Relaxed structures from a DFT study of Ga at the Σ9 (221)[1-10] symmetric tilt grain boundary in fcc Al

They can include metastable forms and reference structures, such as a clean host or a free molecule. Learned potentials proposed many of the starting structures, and made any amorphous part.

A slab (Al159Ga), relaxed in r2SCAN with the first 24 atoms held:
160
Lattice="5.6493 8.4739 0 -5.6493 8.4739 0 0 0 38.99" pbc="T T F"
Al -2.827 5.669 17.709
Al -0.002 5.669 17.709
Al 2.822 5.669 17.709
Al -0.002 14.143 17.709
Al -1.415 3.232 18.261
Al 1.41 3.232 18.261
Al -1.415 11.706 18.261
Al 1.41 11.706 18.261
Al -0.002 0.945 18.905
Al -2.827 9.419 18.905
Al -0.002 9.419 18.905
Al 2.822 9.419 18.905
Al -1.415 5.182 20.089
Al 1.41 5.182 20.089
Al -1.415 13.656 20.089
Al 1.41 13.656 20.089
Al -2.827 7.469 20.733
Al -0.002 7.469 20.733
Al 2.822 7.469 20.733
Al -0.002 15.943 20.733
Al -4.239 9.906 21.285
Al -1.415 9.906 21.285
Al 1.41 9.906 21.285
Al 4.234 9.906 21.285
Al -1.431 3.165 6.33
Al 1.394 3.165 6.33
Al -1.431 11.639 6.33
Al 1.394 11.639 6.33
Al -0.02 0.863 6.953
Al -2.844 9.337 6.953
Al -0.019 9.337 6.953
Al 2.805 9.338 6.953
Al -4.252 7.046 7.58
Al -1.427 7.046 7.579
Al 1.397 7.046 7.579
Al 4.222 7.047 7.58
Al -2.838 4.736 8.174
Al -0.013 4.736 8.174
Al 2.811 4.736 8.174
Al -0.014 13.21 8.174
Al -1.429 2.357 8.957
Al 1.396 2.357 8.957
Al -1.429 10.831 8.957
Al 1.396 10.831 8.957
Al -2.836 8.475 9.611
Al -0.012 8.475 9.611
Al 2.813 8.475 9.611
Al 5.638 8.475 9.611
Al -1.422 6.115 10.247
Al 1.403 6.115 10.248
Al -1.422 14.589 10.248
Al 1.403 14.589 10.247
Al -0.01 3.774 10.909
Al -2.835 12.248 10.909
Al -0.01 12.248 10.909
Al 2.814 12.248 10.909
Al -4.25 9.883 11.627
Al -1.425 9.883 11.627
Al 1.4 9.883 11.627
Al 4.224 9.883 11.627
Al -2.833 7.516 12.273
Al -0.008 7.516 12.273
Al 2.817 7.516 12.273
Al -0.008 15.99 12.273
Al -1.42 5.165 12.943
Al 1.405 5.165 12.944
Al -1.42 13.639 12.944
Al 1.405 13.639 12.944
Al -0.003 2.833 13.628
Al -2.828 11.307 13.628
Al -0.003 11.307 13.628
Al 2.821 11.307 13.628
Al -4.239 8.923 14.278
Al -1.414 8.923 14.278
Al 1.41 8.923 14.278
Al 4.235 8.923 14.278
Al -2.827 6.584 14.953
Al -0.003 6.584 14.953
Al 2.822 6.584 14.954
Al -0.003 15.058 14.954
Al -1.416 4.249 15.65
Al 1.409 4.249 15.65
Al -1.416 12.723 15.65
Al 1.409 12.723 15.649
Al -0.004 1.865 16.247
Al -2.828 10.338 16.246
Al -0.004 10.339 16.247
Al 2.821 10.338 16.247
Al -4.238 7.97 16.985
Al -1.414 7.97 16.985
Al 1.411 7.97 16.985
Al 4.235 7.97 16.985
Al -0.002 3.733 22.008
Al -2.826 12.207 22.008
Al -0.002 12.207 22.009
Al 2.823 12.207 22.009
Al -1.417 6.101 22.747
Al 1.409 6.102 22.748
Al -1.416 14.575 22.748
Al 1.408 14.576 22.748
Al -0.004 0.012 23.345
Al -2.829 8.486 23.345
Al -0.004 8.486 23.345
Al 2.82 8.486 23.345
Al -1.415 2.347 24.041
Al 1.41 2.346 24.04
Al -1.415 10.821 24.041
Al 1.408 10.821 24.04
Al -2.828 4.686 24.716
Al -0.002 4.685 24.716
Al 2.822 4.686 24.716
Al -0.003 13.159 24.717
Al -4.241 7.069 25.367
Al -1.417 7.069 25.365
Al 1.407 7.069 25.366
Al 4.232 7.07 25.366
Al -0.008 0.928 26.05
Al -2.833 9.402 26.05
Al -0.009 9.402 26.05
Al 2.815 9.402 26.051
Al -1.42 3.278 26.721
Al 1.404 3.278 26.721
Al -1.421 11.755 26.723
Al 1.403 11.752 26.721
Al -2.838 5.645 27.367
Al -0.014 5.645 27.366
Al 2.811 5.646 27.368
Al -0.014 14.121 27.368
Al -4.249 8.01 28.084
Al -1.425 8.012 28.081
Al 1.401 8.011 28.085
Al 4.226 8.009 28.084
Al -0.011 1.877 28.748
Al -2.836 10.352 28.746
Al -0.01 10.353 28.745
Al 2.814 10.351 28.747
Al -1.425 4.235 29.384
Al 1.399 4.238 29.38
Al -1.425 12.715 29.394
Al 1.399 12.712 29.38
Al -2.839 6.595 30.035
Al -0.021 6.595 30.035
Al 2.808 6.59 30.04
Al -0.02 15.064 30.039
Al -4.251 8.971 30.818
Al -1.428 8.979 30.819
Al 1.397 8.969 30.818
Al 4.222 8.966 30.82
Al -0.015 2.807 31.419
Al -2.847 11.283 31.409
Al -0.011 11.283 31.408
Al 2.809 11.282 31.417
Al -1.433 5.103 32.037
Al 1.376 5.107 32.034
Al 1.407 13.58 32.032
Ga -1.433 13.531 32.128
Al -2.845 7.409 32.664
Al -0.02 7.409 32.665
Al 2.807 7.4 32.664
Al -0.023 15.873 32.663
